Relaxed point defects in Sr3SnTe4 (R3m)

Each is one defect in a periodic cell, named by the atoms that it adds and removes. Nearby atoms may have rearranged, and its site needn't be the most stable one. Unless it was free, the lattice is the bulk crystal's, which may come from another functional.

Te in place of one Sr atom (Sn6Sr17Te25, charge +2), relaxed in r2SCAN+rVV10:
48
Lattice="0 -10.8132 -3.843 0 0 11.529 -14.0467 -2.7033 -3.843" pbc="T T T"
Te -11.851 -12.264 -5.874
Sr -14.035 -10.829 -3.882
Sr -4.702 -10.778 -3.878
Sr -11.703 -6.734 -3.845
Sn -9.347 -10.902 -3.53
Te -11.606 -9.523 -2.025
Te -7.09 -9.53 -1.987
Te -2.253 -9.51 -2.034
Te -9.376 -5.403 -1.923
Te -4.539 -5.186 -1.894
Te -0.173 -5.288 -1.811
Te -2.37 -3.982 -0.074
Sr -11.703 -12.142 -0.004
Sr -7.018 -12.137 0.022
Sr -9.366 -8.123 -0.02
Sr -11.686 -4.035 0.017
Sr -7.067 -4.039 -0.015
Sn -4.747 -8.173 0.238
Sn -0.044 -0.047 0.218
Sn -13.975 -8.159 0.315
Te -2.446 -6.64 1.689
Te -0.228 -2.667 1.654
Te -4.647 -10.642 1.848
Te -6.931 -6.802 1.83
Te -4.54 -2.77 1.764
Te -9.362 -10.806 1.926
Te -0.018 -10.787 1.917
Te -11.769 -6.807 1.874
Te -9.344 -2.566 1.858
Sr -11.697 -9.465 3.836
Sr -7.039 -9.435 3.835
Sr -2.334 -9.393 3.807
Sr -14.026 -5.389 3.79
Sr -4.685 -5.402 3.833
Sr -2.347 -1.312 3.841
Sn -9.342 -5.486 4.167
Te -4.676 -8.095 5.744
Te -9.387 -7.976 5.687
Te -0.002 -7.971 5.686
Te -11.606 -4.118 5.67
Te -7.053 -4.093 5.719
Te -2.223 -4.108 5.654
Sr -2.352 -6.742 7.643
Sr -7.045 -6.766 7.675
Sr -9.372 -2.707 7.664
Sn -4.744 -2.782 7.937
Te -6.929 -1.411 9.513
Te -2.43 -1.498 9.585

Te in place of one Sr atom (Sn6Sr17Te25, charge -2), loosely relaxed in r2SCAN+rVV10:
48
Lattice="0 -10.8132 -3.843 0 0 11.529 -14.0467 -2.7033 -3.843" pbc="T T T"
Te -11.776 -12.183 -5.848
Sr -4.702 -10.87 -3.896
Sr -11.959 -6.759 -3.815
Sn -9.377 -10.898 -3.624
Te -11.631 -9.571 -2.053
Te -7.157 -9.49 -2.066
Te -2.347 -9.487 -2.036
Te -4.728 -5.319 -2.019
Te -13.631 -4.6 -2.036
Te -9.385 -5.407 -1.936
Sr -9.427 -8.126 -0.085
Sr -0.067 -8.065 -0.077
Sr -11.762 -12.152 -0.011
Sr -6.992 -12.091 0.016
Sr -6.975 -4.047 -0.037
Sn -4.754 -8.283 0.213
Sr -11.505 -3.956 0.184
Te -1.103 -4.153 1.536
Te -11.968 -6.864 1.631
Te -4.655 -10.733 1.819
Te -2.578 -7.011 1.782
Te -7.005 -6.856 1.787
Te -9.388 -10.802 1.902
Te -4.821 -2.644 1.926
Te -9.28 -2.472 1.903
Sr -2.28 -1.498 3.643
Sr -4.703 -5.392 3.704
Sr -11.733 -9.455 3.782
Sr -7.038 -9.454 3.818
Sr -2.365 -9.529 3.842
Sn -0.208 -5.551 4.033
Sn -9.389 -5.537 4.091
Te -14.026 -8.165 5.603
Te -11.64 -4.136 5.618
Te -7.212 -4.14 5.585
Te -4.723 -8.099 5.726
Te -9.433 -7.975 5.673
Te -2.379 -4.107 5.711
Te -0.013 -0.008 5.736
Te -0.06 -8.117 5.755
Sn -0.15 -10.524 7.6
Sr -7.052 -6.714 7.635
Sr -9.423 -2.737 7.642
Sr -2.398 -6.729 7.701
Sr -0.064 -2.75 7.655
Sn -4.555 -2.836 8.093
Te -6.967 -1.423 9.479
Te -2.362 -1.417 9.621

Te in place of one Sr atom (Sn6Sr17Te25, charge -1, atomic moments summing to 0.6 μB), loosely relaxed in r2SCAN+rVV10:
48
Lattice="0 -10.8132 -3.843 0 0 11.529 -14.0467 -2.7033 -3.843" pbc="T T T"
Te -11.803 -12.209 -5.897
Sr -4.697 -10.86 -3.885
Sr -11.933 -6.739 -3.836
Sn -9.365 -10.906 -3.642
Te -11.591 -9.578 -2.118
Te -7.163 -9.507 -2.093
Te -13.68 -4.596 -2.054
Te -2.331 -9.479 -2.039
Te -4.723 -5.335 -1.984
Te -9.386 -5.398 -1.943
Sr -9.421 -8.139 -0.112
Sr -0.055 -8.064 -0.077
Sr -11.736 -12.144 -0.043
Sr -6.996 -12.103 -0.002
Sr -6.988 -4.048 -0.025
Sn -4.773 -8.27 0.224
Sr -11.516 -3.956 0.158
Te -12.012 -6.891 1.577
Te -1.11 -4.228 1.617
Te -4.681 -10.74 1.818
Te -2.59 -7.051 1.788
Te -6.994 -6.871 1.768
Te -9.384 -10.798 1.897
Te -4.803 -2.648 1.912
Te -9.282 -2.479 1.879
Sr -4.709 -5.4 3.694
Sr -2.308 -1.461 3.673
Sr -2.382 -9.564 3.841
Sr -11.723 -9.448 3.781
Sr -7.045 -9.45 3.824
Sn -9.384 -5.536 4.079
Sn -0.333 -5.466 4.178
Te -14.026 -8.158 5.608
Te -7.208 -4.154 5.556
Te -11.611 -4.129 5.589
Te -4.71 -8.1 5.728
Te -0.058 -8.086 5.695
Te -9.437 -7.966 5.675
Te -0.012 -0.013 5.737
Te -2.457 -4.051 5.783
Sn -0.158 -10.475 7.637
Sr -7.05 -6.711 7.628
Sr -9.399 -2.741 7.617
Sr -2.402 -6.725 7.714
Sr -0.035 -2.745 7.664
Sn -4.484 -2.834 8.203
Te -6.892 -1.455 9.436
Te -2.31 -1.428 9.678

Te in place of one Sn atom (Sn5Sr18Te25, charge +2), loosely relaxed in r2SCAN+rVV10:
48
Lattice="0 -10.8132 -3.843 0 0 11.529 -14.0467 -2.7033 -3.843" pbc="T T T"
Te -13.961 -13.443 -7.073
Te -11.608 -12.163 -5.725
Sr -4.748 -10.825 -3.92
Sr -11.68 -6.734 -3.906
Sn -9.625 -10.955 -3.523
Te -7.352 -9.614 -2.267
Te -14.026 -5.134 -2.056
Te -11.737 -9.512 -1.996
Te -4.69 -5.251 -2.037
Te -9.377 -5.383 -1.935
Te 0 -5.424 -1.925
Te -2.829 -9.194 -1.621
Sr -0.043 -8.166 -0.081
Sr -9.372 -8.14 -0.096
Sr -7.025 -3.978 -0.062
Sr -2.367 -4.036 -0.064
Sr -11.713 -12.165 0.007
Sr -7.012 -12.103 -0.048
Sr -11.655 -4.081 0.065
Sn -14.033 -8.324 0.404
Sn -4.367 -8.197 0.609
Te -6.75 -6.893 1.617
Te -11.817 -6.874 1.785
Te -9.36 -10.789 1.903
Te -4.667 -10.693 1.901
Te -4.66 -2.677 1.901
Te -9.36 -2.565 1.859
Te -14.032 -10.79 1.957
Te -2.271 -6.757 1.97
Sr -11.673 -9.424 3.828
Sr -4.681 -5.375 3.829
Sr -2.355 -1.319 3.836
Sr -2.294 -9.492 3.906
Sr -7.052 -9.433 3.851
Sn -9.351 -5.587 4.029
Te -11.484 -4.207 5.514
Te -7.168 -4.146 5.523
Te -2.211 -4.125 5.637
Te -4.668 -8.092 5.735
Te -9.349 -7.982 5.676
Te -0.002 -0.001 5.741
Sr -7.014 -6.699 7.638
Sr -9.317 -2.747 7.569
Sr -2.363 -6.715 7.661
Sr -0.003 -2.724 7.654
Sn -4.591 -2.752 7.972
Te -6.887 -1.437 9.404
Te -2.418 -1.401 9.557

Sr in place of one Te atom (Sn6Sr19Te23, charge +2, atomic moments summing to 0.8 μB), loosely relaxed in r2SCAN+rVV10:
48
Lattice="0 -10.8132 -3.843 0 0 11.529 -14.0467 -2.7033 -3.843" pbc="T T T"
Te -14.037 -8.189 -5.782
Te -11.263 -12.089 -5.622
Sr -8.053 -10.82 -5.191
Sr -13.946 -10.878 -3.858
Sr -11.64 -6.914 -3.905
Sn -14.002 -2.999 -3.759
Sr -4.363 -10.809 -3.677
Sn -9.96 -11.043 -2.899
Te -4.785 -4.727 -2.312
Te -7.113 -9.613 -2.162
Te -13.969 -5.405 -2.103
Te -1.97 -9.553 -2.046
Te -9.347 -5.467 -1.948
Te -11.927 -9.488 -1.618
Sr -11.718 -4.132 -0.06
Sr -2.324 -4.059 -0.079
Sr -9.322 -8.15 -0.025
Sr -7.043 -4.016 -0.039
Sn -4.426 -8.112 0.063
Sr -11.834 -12.293 0.194
Te -4.539 -10.633 1.578
Te -6.776 -6.745 1.565
Te -11.782 -6.884 1.814
Te -2.351 -6.834 1.797
Te -13.993 -2.765 1.905
Te -4.659 -2.754 1.88
Te -9.295 -10.896 1.954
Te -9.441 -2.814 2.034
Sr -6.838 -9.263 3.351
Sr -11.729 -9.528 3.798
Sr -2.32 -9.511 3.779
Sr -4.628 -5.459 3.79
Sr -6.954 -1.403 3.811
Sr -2.214 -1.435 3.761
Sn -9.335 -5.454 3.94
Sn -0.081 -5.475 4.253
Te -9.229 -8.048 5.485
Te -7.133 -4.211 5.531
Te -11.575 -4.304 5.645
Te -4.791 -8.311 5.729
Te -0.114 -7.994 5.742
Te -2.302 -4.141 5.692
Sr -9.351 -2.917 7.516
Sr -6.989 -6.725 7.646
Sr -0.011 -2.795 7.637
Sr -2.417 -6.736 7.704
Sn -5.63 -2.029 8.867
Te -2.072 -1.242 9.733

Sr in place of one Te atom (Sn6Sr19Te23, charge +4), loosely relaxed in r2SCAN+rVV10:
48
Lattice="0 -10.8132 -3.843 0 0 11.529 -14.0467 -2.7033 -3.843" pbc="T T T"
Te -11.879 -12.246 -5.765
Sr -7.076 -6.668 -3.811
Sr -11.802 -6.712 -3.727
Sr -4.568 -10.623 -3.637
Sn -9.521 -10.869 -3.48
Te -7.235 -9.497 -2.111
Te -11.619 -9.494 -1.852
Te -4.616 -5.489 -1.905
Te -0.017 -5.367 -1.858
Te -2.203 -9.504 -1.844
Te -9.345 -5.291 -1.845
Sr -7.05 -12.048 -0.113
Sr -11.638 -12.207 0.045
Sr -9.314 -8.081 0.045
Sr -2.326 -3.961 0.027
Sr -7.011 -3.943 0.019
Sr -0.009 -8.071 0.099
Sr -11.757 -4.053 0.094
Sn -4.505 -7.994 0.192
Sn -13.735 -8.439 0.297
Sn -0.008 -0.13 0.441
Te -6.839 -6.611 1.645
Te -9.348 -2.551 1.838
Te -13.904 -10.808 1.919
Te -4.771 -10.447 1.861
Te -11.764 -6.853 1.927
Te -2.429 -6.726 1.908
Te -4.688 -2.593 1.91
Te -0.017 -10.791 2.023
Te -0.071 -2.589 1.998
Te -9.122 -10.854 2.25
Sr -7.122 -8.776 3.8
Sr -4.732 -5.312 3.812
Sr -2.327 -9.385 3.887
Sr -11.677 -9.446 3.972
Sr -2.372 -1.298 3.963
Sn -9.619 -5.465 4.127
Te -2.078 -4.327 5.561
Te -11.867 -4.178 5.66
Te -7.267 -4.007 5.695
Te -4.695 -8.061 5.827
Te -9.454 -7.844 5.809
Sn -4.064 -3.707 7.502
Sr -9.819 -2.882 7.586
Sr -2.175 -6.898 7.732
Sr -0.129 -2.736 7.668
Sr -6.222 -1.514 7.655
Te -3.068 -1.526 9.245

Sr in place of one Te atom (Sn6Sr19Te23, charge -2), relaxed in r2SCAN+rVV10:
48
Lattice="0 -10.8132 -3.843 0 0 11.529 -14.0467 -2.7033 -3.843" pbc="T T T"
Te -11.575 -12.265 -5.843
Sr -8.652 -11.22 -4.938
Sr -4.536 -10.917 -3.979
Sr -11.586 -6.869 -3.979
Sr -13.929 -10.862 -3.949
Sn -13.923 -2.999 -3.916
Te -4.794 -4.658 -2.334
Te -13.968 -5.381 -2.171
Sn -9.509 -10.769 -2.054
Te -6.783 -9.394 -2.023
Te -2.234 -9.428 -2.034
Te -9.338 -5.599 -1.952
Te -12.038 -9.271 -1.817
Sn -4.381 -8.181 -0.098
Sr -11.669 -4.152 -0.117
Sr -2.367 -4.027 -0.134
Sr -7.051 -12.165 -0.029
Sr -6.986 -4.158 -0.019
Sr -11.632 -12.157 0.074
Sr -9.351 -8.25 0.06
Te -4.514 -10.605 1.552
Te -11.794 -6.886 1.805
Te -2.275 -6.787 1.766
Te -6.941 -6.868 1.853
Te -9.359 -3.032 1.938
Te -13.94 -2.715 1.851
Te -4.639 -2.722 1.914
Te -9.291 -10.905 2.117
Sr -6.731 -9.602 3.671
Sr -2.269 -9.481 3.74
Sn -9.11 -5.605 3.722
Sr -4.586 -5.445 3.745
Sr -2.215 -1.367 3.693
Sr -11.675 -9.512 3.824
Sr -14.03 -5.427 3.758
Sn -0.06 -5.513 4.195
Te -7.111 -4.24 5.437
Te -9.15 -8.187 5.597
Te -14.024 -8.134 5.69
Te -4.59 -8.12 5.704
Te -0.031 -8.022 5.735
Te -11.697 -4.132 5.704
Te -2.301 -4.031 5.66
Sr -9.246 -2.967 7.55
Sr -6.918 -6.702 7.617
Sr -2.411 -6.624 7.658
Sn -6.358 -1.961 9.089
Te -2.072 -1.263 9.617

Sr in place of one Te atom (Sn6Sr19Te23, charge +3, atomic moments summing to 0.2 μB), loosely relaxed in r2SCAN+rVV10:
48
Lattice="0 -10.8132 -3.843 0 0 11.529 -14.0467 -2.7033 -3.843" pbc="T T T"
Te -11.945 -12.242 -5.788
Sr -7.081 -6.683 -3.802
Sr -4.676 -10.706 -3.715
Sr -11.808 -6.707 -3.73
Sn -9.33 -10.935 -3.574
Te -7.207 -9.487 -2.052
Te -11.588 -9.53 -1.937
Te -2.298 -9.52 -1.867
Te -4.608 -5.471 -1.931
Te -0.028 -5.376 -1.861
Te -9.378 -5.331 -1.851
Sr -7.048 -12.064 -0.062
Sr -7.029 -3.872 -0.059
Sr -11.636 -12.186 0.023
Sr -9.352 -8.085 0.023
Sr -2.336 -3.98 0.042
Sr -0.05 -8.085 0.081
Sr -11.749 -4.04 0.084
Sn -13.678 -8.449 0.204
Sn -4.599 -8.003 0.235
Sn -0.053 -0.126 0.42
Te -6.916 -6.561 1.686
Te -9.338 -2.555 1.842
Te -13.905 -10.787 1.887
Te -4.809 -10.468 1.921
Te -11.766 -6.845 1.901
Te -2.462 -6.744 1.9
Te -4.694 -2.62 1.936
Te -0.023 -10.795 2.012
Te -0.085 -2.572 1.999
Te -9.191 -10.833 2.175
Sr -7.156 -8.844 3.795
Sr -4.742 -5.325 3.826
Sr -2.325 -9.389 3.888
Sr -11.687 -9.434 3.956
Sr -2.399 -1.295 3.969
Sn -9.551 -5.411 4.169
Te -2.046 -4.334 5.553
Te -11.822 -4.124 5.705
Te -4.709 -8.075 5.813
Te -9.463 -7.82 5.795
Te -7.227 -3.987 5.757
Sn -3.994 -3.659 7.491
Sr -2.193 -6.91 7.719
Sr -9.743 -2.814 7.676
Sr -0.073 -2.732 7.678
Sr -6.176 -1.524 7.888
Te -2.902 -1.536 9.276

Sr in place of one Te atom (Sn6Sr19Te23, charge -1, atomic moments summing to 0.4 μB), loosely relaxed in r2SCAN+rVV10:
48
Lattice="0 -10.8132 -3.843 0 0 11.529 -14.0467 -2.7033 -3.843" pbc="T T T"
Te -11.567 -12.265 -5.848
Sr -8.677 -11.21 -4.907
Sr -4.472 -10.859 -3.966
Sr -11.597 -6.872 -3.979
Sr -13.917 -10.859 -3.945
Sn -13.937 -3.004 -3.909
Te -4.8 -4.593 -2.384
Te -13.974 -5.38 -2.175
Te -6.796 -9.418 -2.057
Sn -9.514 -10.772 -2.012
Te -2.252 -9.403 -2.003
Te -9.333 -5.604 -1.953
Te -12.028 -9.266 -1.815
Sr -11.682 -4.155 -0.123
Sr -2.342 -4.024 -0.147
Sn -4.387 -8.223 -0.021
Sr -6.99 -4.245 -0.013
Sr -11.645 -12.176 0.079
Sr -9.351 -8.234 0.075
Te -4.529 -10.658 1.615
Te -11.787 -6.882 1.805
Te -2.287 -6.787 1.762
Te -13.938 -2.717 1.845
Te -6.96 -6.851 1.88
Te -9.334 -3.036 1.89
Te -4.661 -2.713 1.85
Te -9.226 -10.938 2.135
Sr -6.747 -9.513 3.686
Sr -2.25 -9.47 3.738
Sr -14.037 -5.433 3.746
Sr -4.582 -5.421 3.748
Sr -2.217 -1.367 3.69
Sr -11.664 -9.518 3.813
Sn -9.155 -5.562 3.756
Sr -7.03 -1.367 3.8
Sn -0.052 -5.504 4.182
Te -7.117 -4.226 5.456
Te -9.17 -8.19 5.605
Te -2.297 -4.033 5.643
Te -14.017 -8.139 5.681
Te -4.585 -8.108 5.703
Te -0.016 -8.013 5.722
Te -11.716 -4.143 5.692
Sr -9.313 -3 7.545
Sr -6.934 -6.713 7.604
Sr -2.373 -6.624 7.634
Sn -6.315 -2.023 9.057
Te -2.072 -1.253 9.61
